Relaxed structures: Fm-3m CaF2(111) on Fm-3m Na2O(111)

7 cells of CaF2(111) on 7 of Na2O(111), with [3-2-1] along [2-31]; the film is strained by +0.6% and +0.6% in the plane and −0.6% along its normal. The learned potential PET-MAD placed the film on the substrate, for up to three pairs of terminations. DFT then relaxed up to 6 Å on each side of the interface, with the rest of the substrate held and the rest of the film rigid, and the same atoms of each slab alone.

The interface (42 Ca, 84 F, 84 Na and 42 O atoms), relaxed in r2SCAN+rVV10:
252
Lattice="-1.9308 10.0325 0 -7.723 -6.6883 0 0 0 50.4" pbc="T T F"
Na -5.787 -3.349 6.753
Na -7.717 -0.005 6.753
Na -3.856 -0.005 6.753
Na -9.648 3.339 6.753
Na -5.787 3.339 6.753
Na -1.925 3.339 6.753
Na -3.856 6.683 6.753
O -7.718 -2.231 7.576
O -3.856 -2.231 7.576
O -5.787 1.113 7.576
O -1.926 1.113 7.576
O -7.718 4.457 7.576
O -3.856 4.457 7.576
O -1.926 7.802 7.576
Na -7.717 -4.46 8.382
Na -5.786 -1.116 8.382
Na -1.924 -1.116 8.382
Na -7.717 2.228 8.382
Na -3.855 2.228 8.382
Na -5.786 5.572 8.382
Na -1.925 5.572 8.382
Na -7.723 -2.232 9.959
Na -3.862 -2.232 9.959
Na -5.792 1.112 9.959
Na -1.931 1.112 9.959
Na -7.723 4.456 9.959
Na -3.862 4.456 9.959
Na -1.931 7.8 9.959
O -7.72 -4.46 10.738
O -5.789 -1.116 10.738
O -1.928 -1.116 10.738
O -7.72 2.228 10.738
O -3.859 2.228 10.738
O -5.789 5.572 10.738
O -1.928 5.572 10.738
Na -5.792 -3.344 11.526
Na -7.723 0 11.526
Na -3.861 0 11.526
Na 0 0 11.526
Na -5.792 3.344 11.526
Na -1.931 3.344 11.526
Na -3.861 6.688 11.526
Na -7.723 -4.459 13.102
Na -5.792 -1.115 13.102
Na -1.931 -1.115 13.102
Na -7.723 2.229 13.102
Na -3.861 2.229 13.102
Na -5.792 5.574 13.102
Na -1.931 5.574 13.102
O -5.792 -3.344 13.891
O -7.723 0 13.891
O -3.861 0 13.891
O 0 0 13.891
O -5.792 3.344 13.891
O -1.931 3.344 13.891
O -3.861 6.688 13.891
Na -7.723 -2.229 14.679
Na -3.861 -2.229 14.679
Na -5.792 1.115 14.679
Na -1.931 1.115 14.679
Na -7.723 4.459 14.679
Na -3.861 4.459 14.679
Na -1.931 7.803 14.679
Na -5.792 -3.344 16.255
Na -7.723 0 16.255
Na -3.861 0 16.255
Na 0 0 16.255
Na -5.792 3.344 16.255
Na -1.931 3.344 16.255
Na -3.861 6.688 16.255
O -7.723 -2.229 17.044
O -3.861 -2.229 17.044
O -5.792 1.115 17.044
O -1.931 1.115 17.044
O -7.723 4.459 17.044
O -3.861 4.459 17.044
O -1.931 7.803 17.044
Na -7.723 -4.459 17.832
Na -5.792 -1.115 17.832
Na -1.931 -1.115 17.832
Na -7.723 2.229 17.832
Na -3.861 2.229 17.832
Na -5.792 5.574 17.832
Na -1.931 5.574 17.832
Na -7.722 -2.235 19.419
Na -3.862 -2.229 19.42
Na -5.791 1.112 19.414
Na -1.938 1.117 19.419
Na -7.724 4.462 19.414
Na -3.858 4.465 19.419
Na -1.936 7.804 19.414
O -7.72 -4.459 20.204
O -5.794 -1.123 20.214
O -1.939 -1.109 20.218
O -7.726 2.23 20.195
O -3.866 2.225 20.204
O -5.784 5.578 20.214
O -1.935 5.581 20.205
Na -5.784 -3.358 21.013
Na -7.722 -0.005 20.985
Na -3.876 -0.002 21.015
Na -0.009 0 20.988
Na -5.791 3.35 20.983
Na -1.933 3.347 21.001
Na -3.857 6.705 21.016
Na -7.724 2.229 22.547
Na -7.723 -4.497 22.587
Na -5.804 -1.132 22.599
Na -1.94 -1.09 22.613
Na -3.902 2.245 22.584
Na -5.768 5.567 22.603
Na -1.906 5.607 22.59
O -7.748 -0.008 23.35
O -5.772 3.328 23.349
O -1.933 3.348 23.338
O -7.727 -6.656 23.359
O -5.757 -3.385 23.402
O -3.917 -0.014 23.415
O -3.842 6.74 23.42
Na -7.696 -2.35 24.135
Na -3.862 -2.239 24.197
Na -5.863 1.081 24.186
Na -2.07 1.168 24.164
Na -7.672 4.408 24.177
Na -3.76 4.548 24.16
Na -1.915 7.891 24.196
F -7.444 -3.687 26.477
F -3.825 -2.3 26.484
F -6.781 0.144 26.502
F -3.191 1.532 26.464
F -6.386 3.94 26.517
F -2.747 5.279 26.467
F -2.14 9.058 26.492
Ca -5.228 -4.02 27.237
Ca -4.601 -0.22 27.223
Ca -3.558 7.366 27.222
Ca -8.245 -1.65 27.297
Ca -1.032 1.197 27.286
Ca -7.678 2.153 27.28
Ca -4.104 3.569 27.294
F -6.029 -1.962 28.032
F -2.416 -0.56 28.023
F -9.06 0.367 28.041
F -5.44 1.851 28.038
F -8.537 4.237 28.041
F -4.938 5.649 28.031
F -1.888 3.27 28.073
F -5.205 -4.048 29.574
F -8.227 -1.668 29.604
F -4.632 -0.232 29.569
F -1.062 1.195 29.6
F -7.678 2.153 29.582
F -4.096 3.592 29.602
F -3.546 7.401 29.57
Ca -6.018 -1.979 30.356
Ca -2.436 -0.561 30.353
Ca -9.065 0.402 30.364
Ca -5.468 1.831 30.364
Ca -1.887 3.268 30.375
Ca -8.505 4.229 30.365
Ca -4.928 5.661 30.356
F -7.399 -3.738 31.135
F -3.817 -2.304 31.131
F -6.848 0.088 31.13
F -3.267 1.513 31.134
F -6.304 3.906 31.13
F -2.717 5.343 31.135
F -2.161 9.157 31.13
F -6.024 -1.986 32.698
F -2.438 -0.553 32.698
F -9.058 0.403 32.698
F -5.472 1.836 32.698
F -1.886 3.269 32.698
F -8.506 4.224 32.698
F -4.921 5.658 32.698
Ca -7.403 -3.738 33.47
Ca -3.817 -2.305 33.47
Ca -6.851 0.084 33.47
Ca -3.266 1.517 33.47
Ca -6.3 3.906 33.47
Ca -2.714 5.339 33.47
Ca -2.163 9.161 33.47
F -5.197 -4.058 34.242
F -8.231 -1.669 34.242
F -4.646 -0.236 34.242
F -1.06 1.198 34.242
F -7.68 2.153 34.242
F -4.094 3.586 34.242
F -3.542 7.408 34.242
F -7.403 -3.738 35.813
F -3.817 -2.305 35.813
F -6.851 0.084 35.813
F -3.266 1.517 35.813
F -6.3 3.906 35.813
F -2.714 5.339 35.813
F -2.162 9.161 35.813
Ca -5.197 -4.056 36.585
Ca -8.231 -1.668 36.585
Ca -4.645 -0.235 36.585
Ca -1.059 1.199 36.585
Ca -7.679 2.154 36.585
Ca -4.093 3.587 36.585
Ca -3.542 7.409 36.585
F -6.025 -1.987 37.358
F -2.439 -0.554 37.358
F -9.059 0.401 37.358
F -5.473 1.835 37.358
F -1.887 3.268 37.358
F -8.507 4.223 37.358
F -4.921 5.656 37.358
F -5.197 -4.059 38.93
F -8.231 -1.671 38.93
F -4.645 -0.237 38.93
F -1.059 1.196 38.93
F -7.679 2.151 38.93
F -4.093 3.585 38.93
F -3.542 7.407 38.93
Ca -6.028 -1.988 39.706
Ca -2.442 -0.555 39.706
Ca -9.062 0.4 39.706
Ca -5.476 1.834 39.706
Ca -1.891 3.267 39.706
Ca -8.511 4.222 39.706
Ca -4.925 5.656 39.706
F -7.404 -3.742 40.48
F -3.819 -2.308 40.48
F -6.853 0.08 40.48
F -3.267 1.514 40.48
F -6.301 3.902 40.48
F -2.715 5.335 40.48
F -2.164 9.157 40.48
F -6.019 -1.989 42.025
F -2.433 -0.556 42.025
F -9.053 0.4 42.025
F -5.467 1.833 42.025
F -1.882 3.266 42.025
F -8.502 4.222 42.025
F -4.916 5.655 42.025
Ca -7.401 -3.743 42.804
Ca -3.816 -2.31 42.804
Ca -6.85 0.079 42.804
Ca -3.264 1.512 42.804
Ca -6.298 3.901 42.804
Ca -2.712 5.334 42.804
Ca -2.161 9.156 42.804
F -5.193 -4.06 43.604
F -8.227 -1.671 43.604
F -4.642 -0.238 43.604
F -1.056 1.195 43.604
F -7.676 2.151 43.604
F -4.09 3.584 43.604
F -3.538 7.406 43.604

The strained slab of Fm-3m CaF2(111) alone (42 Ca and 84 F atoms), relaxed in r2SCAN+rVV10:
126
Lattice="-1.9308 10.0325 0 -7.723 -6.6883 0 0 0 30.24" pbc="T T F"
F -7.399 -3.74 6.568
F -3.813 -2.306 6.568
F -6.846 0.083 6.568
F -3.261 1.515 6.568
F -6.295 3.904 6.568
F -2.709 5.337 6.568
F -2.158 9.159 6.567
Ca -5.193 -4.058 7.351
Ca -8.226 -1.669 7.351
Ca -4.641 -0.236 7.351
Ca -1.055 1.197 7.351
Ca -7.675 2.153 7.351
Ca -4.089 3.586 7.351
Ca -3.537 7.408 7.351
F -6.02 -1.988 8.128
F -2.433 -0.555 8.128
F -9.053 0.401 8.128
F -5.468 1.834 8.128
F -1.882 3.267 8.128
F -8.502 4.223 8.128
F -4.916 5.656 8.128
F -5.193 -4.058 9.671
F -8.227 -1.669 9.671
F -4.641 -0.237 9.67
F -1.055 1.197 9.671
F -7.675 2.153 9.671
F -4.09 3.586 9.671
F -3.538 7.407 9.671
Ca -2.435 -0.555 10.45
Ca -6.021 -1.988 10.45
Ca -9.055 0.401 10.45
Ca -5.469 1.835 10.45
Ca -1.883 3.267 10.45
Ca -8.503 4.223 10.45
Ca -4.917 5.656 10.45
F -7.4 -3.74 11.22
F -3.814 -2.307 11.22
F -6.848 0.082 11.22
F -3.263 1.515 11.22
F -6.296 3.904 11.22
F -2.711 5.337 11.22
F -2.159 9.159 11.22
F -6.022 -1.988 12.789
F -2.436 -0.555 12.789
F -9.056 0.4 12.789
F -5.47 1.834 12.789
F -1.885 3.267 12.789
F -8.504 4.222 12.789
F -4.919 5.656 12.789
Ca -7.401 -3.74 13.561
Ca -3.815 -2.307 13.561
Ca -6.849 0.082 13.561
Ca -3.264 1.515 13.561
Ca -6.298 3.904 13.561
Ca -2.712 5.337 13.561
Ca -2.16 9.159 13.561
F -5.195 -4.06 14.333
F -8.229 -1.671 14.333
F -4.644 -0.238 14.333
F -1.058 1.195 14.333
F -7.678 2.151 14.333
F -4.092 3.584 14.333
F -3.54 7.406 14.333
F -7.401 -3.74 15.904
F -3.815 -2.307 15.904
F -6.849 0.082 15.904
F -3.264 1.515 15.904
F -6.298 3.904 15.904
F -2.712 5.337 15.904
F -2.16 9.159 15.904
Ca -5.195 -4.059 16.676
Ca -8.229 -1.67 16.676
Ca -4.643 -0.237 16.676
Ca -1.057 1.197 16.676
Ca -7.677 2.152 16.676
Ca -4.091 3.585 16.676
Ca -3.54 7.407 16.676
F -6.023 -1.989 17.449
F -2.437 -0.556 17.449
F -9.057 0.399 17.449
F -5.471 1.832 17.449
F -1.885 3.266 17.449
F -8.505 4.221 17.449
F -4.919 5.654 17.449
F -5.195 -4.061 19.021
F -8.229 -1.673 19.021
F -4.643 -0.239 19.021
F -1.057 1.194 19.021
F -7.677 2.149 19.021
F -4.091 3.583 19.021
F -3.54 7.404 19.021
Ca -6.026 -1.99 19.797
Ca -2.44 -0.557 19.797
Ca -9.06 0.398 19.797
Ca -5.474 1.832 19.797
Ca -1.889 3.265 19.797
Ca -8.508 4.22 19.797
Ca -4.923 5.653 19.797
F -7.402 -3.744 20.571
F -3.817 -2.31 20.571
F -6.851 0.078 20.571
F -3.265 1.511 20.571
F -6.299 3.9 20.571
F -2.713 5.333 20.571
F -2.162 9.155 20.571
F -6.017 -1.991 22.116
F -2.432 -0.558 22.116
F -9.051 0.398 22.116
F -5.465 1.831 22.116
F -1.88 3.264 22.116
F -8.5 4.22 22.116
F -4.914 5.653 22.116
Ca -7.399 -3.745 22.895
Ca -3.814 -2.312 22.895
Ca -6.848 0.077 22.895
Ca -3.262 1.51 22.895
Ca -6.296 3.899 22.895
Ca -2.711 5.332 22.895
Ca -2.159 9.154 22.895
F -5.191 -4.062 23.695
F -8.225 -1.673 23.695
F -4.64 -0.24 23.695
F -1.054 1.193 23.695
F -7.674 2.149 23.695
F -4.088 3.582 23.695
F -3.536 7.404 23.695
